Relaxed crystal structures

YPdSn (P-62m), relaxed in r2SCAN:
{"group": "P-62m", "cell": {"a": 7.51, "c": 4}, "sites": [["Y", "3f", 0.4062, 0, 0], ["Pd", "1a", 0, 0, 0], ["Pd", "2d", "1/3", "2/3", 0.5], ["Sn", "3g", 0.7422, 0, 0.5]]}

ScPtSi (I41md), relaxed in r2SCAN:
{"group": "I4_1md", "cell": {"a": 3.876, "c": 14.428}, "sites": [["Sc", "4a", 0, 0, 0], ["Pt", "4a", 0, 0, 0.5825], ["Si", "4a", 0, 0, 0.4208]]}
